Relaxed surfaces of Hf4N5 (C2/m)

Miller indices refer to the conventional cell with roughly a = 10.6 Å, b = 3.2 Å, c = 7.8 Å, beta = 119.5°. A slab's termination, or an adsorbate's site, needn't be the most stable one. Unless it was free, the lattice is the bulk crystal's, which may come from another functional.

A (201) slab with H added as an adsorbate (HHf24N30), relaxed in r2SCAN with the first 34 atoms held:
55
Lattice="6.3637 0 0 1.5909 11.7331 0 0 0 23.4631" pbc="T T F"
N 3.182 0.908 6.304
N 6.364 0.908 6.304
N 1.591 9.72 6.804
N 4.773 9.72 6.804
Hf 3.182 11.394 6.751
Hf 6.364 11.394 6.751
Hf 3.182 8.335 7.293
Hf 6.364 8.335 7.293
N 1.591 6.707 7.444
N 4.773 6.707 7.444
Hf 3.182 5.196 7.755
Hf 6.364 5.196 7.755
N 1.591 3.648 7.934
N 4.773 3.648 7.934
Hf 3.182 2.024 7.972
Hf 6.364 2.024 7.972
N 1.591 0.649 8.575
N 4.773 0.649 8.575
N 3.182 8.504 9.302
N 6.364 8.504 9.302
N 3.182 5.485 9.82
N 6.364 5.485 9.82
Hf 1.591 7.098 9.796
Hf 4.773 7.098 9.796
Hf 1.591 3.956 10.34
Hf 4.773 3.956 10.34
N 3.182 2.404 10.482
N 6.364 2.404 10.482
Hf 1.591 0.852 10.623
Hf 4.773 0.852 10.623
N 1.591 11.057 11.143
N 4.773 11.057 11.143
Hf 3.182 9.444 11.167
Hf 6.364 9.444 11.167
N 1.591 8.038 11.658
N 4.772 8.036 11.657
N 1.61 4.177 12.396
N 4.754 4.178 12.396
Hf 3.182 2.72 12.898
N 1.598 1.18 13.047
N 4.766 1.179 13.045
Hf 6.364 2.774 13.006
Hf 1.59 11.336 13.217
Hf 4.774 11.331 13.212
N 3.181 9.82 13.522
N 6.364 9.823 13.533
Hf 1.595 8.229 13.659
Hf 4.769 8.228 13.657
N 3.182 6.774 14.149
N 6.364 6.78 14.137
Hf 1.558 5.193 14.172
Hf 4.805 5.193 14.172
N 6.364 3.903 14.675
N 3.182 3.841 14.758
H 3.179 3.282 15.606

A (201) slab with H added as an adsorbate (HHf24N30), relaxed in r2SCAN with the first 34 atoms held:
55
Lattice="6.3637 0 0 1.5909 11.7331 0 0 0 23.4631" pbc="T T F"
N 3.182 0.908 6.304
N 6.364 0.908 6.304
N 1.591 9.72 6.804
N 4.773 9.72 6.804
Hf 3.182 11.394 6.751
Hf 6.364 11.394 6.751
Hf 3.182 8.335 7.293
Hf 6.364 8.335 7.293
N 1.591 6.707 7.444
N 4.773 6.707 7.444
Hf 3.182 5.196 7.755
Hf 6.364 5.196 7.755
N 1.591 3.648 7.934
N 4.773 3.648 7.934
Hf 3.182 2.024 7.972
Hf 6.364 2.024 7.972
N 1.591 0.649 8.575
N 4.773 0.649 8.575
N 3.182 8.504 9.302
N 6.364 8.504 9.302
N 3.182 5.485 9.82
N 6.364 5.485 9.82
Hf 1.591 7.098 9.796
Hf 4.773 7.098 9.796
Hf 1.591 3.956 10.34
Hf 4.773 3.956 10.34
N 3.182 2.404 10.482
N 6.364 2.404 10.482
Hf 1.591 0.852 10.623
Hf 4.773 0.852 10.623
N 1.591 11.057 11.143
N 4.773 11.057 11.143
Hf 3.182 9.444 11.167
Hf 6.364 9.444 11.167
N 4.773 8.035 11.646
N 1.591 8.046 11.656
N 1.586 4.157 12.379
N 4.778 4.158 12.379
N 1.609 1.166 12.997
N 4.755 1.166 12.998
Hf 3.182 2.781 12.985
Hf 6.364 2.774 13.005
Hf 4.773 11.356 13.214
Hf 1.591 11.365 13.414
N 3.198 9.812 13.476
N 6.347 9.812 13.475
Hf 1.591 8.196 13.675
Hf 4.773 8.197 13.661
N 3.18 6.82 14.142
N 6.366 6.821 14.143
Hf 1.591 5.142 14.209
Hf 4.772 5.143 14.209
N 3.182 3.905 14.646
N 6.364 3.909 14.649
H 1.591 11.611 15.301

A (201) slab with H added as an adsorbate (HHf24N30), relaxed in r2SCAN with the first 34 atoms held:
55
Lattice="6.3637 0 0 1.5909 11.7331 0 0 0 23.4631" pbc="T T F"
N 3.182 0.908 6.304
N 6.364 0.908 6.304
N 1.591 9.72 6.804
N 4.773 9.72 6.804
Hf 3.182 11.394 6.751
Hf 6.364 11.394 6.751
Hf 3.182 8.335 7.293
Hf 6.364 8.335 7.293
N 1.591 6.707 7.444
N 4.773 6.707 7.444
Hf 3.182 5.196 7.755
Hf 6.364 5.196 7.755
N 1.591 3.648 7.934
N 4.773 3.648 7.934
Hf 3.182 2.024 7.972
Hf 6.364 2.024 7.972
N 1.591 0.649 8.575
N 4.773 0.649 8.575
N 3.182 8.504 9.302
N 6.364 8.504 9.302
N 3.182 5.485 9.82
N 6.364 5.485 9.82
Hf 1.591 7.098 9.796
Hf 4.773 7.098 9.796
Hf 1.591 3.956 10.34
Hf 4.773 3.956 10.34
N 3.182 2.404 10.482
N 6.364 2.404 10.482
Hf 1.591 0.852 10.623
Hf 4.773 0.852 10.623
N 1.591 11.057 11.143
N 4.773 11.057 11.143
Hf 3.182 9.444 11.167
Hf 6.364 9.444 11.167
N 4.773 8.02 11.618
N 1.591 8.072 11.658
N 1.593 4.165 12.378
N 4.771 4.166 12.384
N 1.582 1.161 13.043
N 4.782 1.162 13.045
Hf 3.181 2.793 12.999
Hf 6.364 2.777 13.009
Hf 4.773 11.341 13.189
Hf 1.591 11.319 13.338
N 3.281 9.807 13.357
N 6.264 9.806 13.357
Hf 4.773 8.196 13.625
Hf 1.591 8.283 13.753
Hf 1.59 5.183 14.189
Hf 4.773 5.154 14.216
N 3.167 6.847 14.159
N 6.378 6.847 14.158
N 3.178 3.923 14.652
N 6.368 3.924 14.653
H 1.591 10.159 15.018
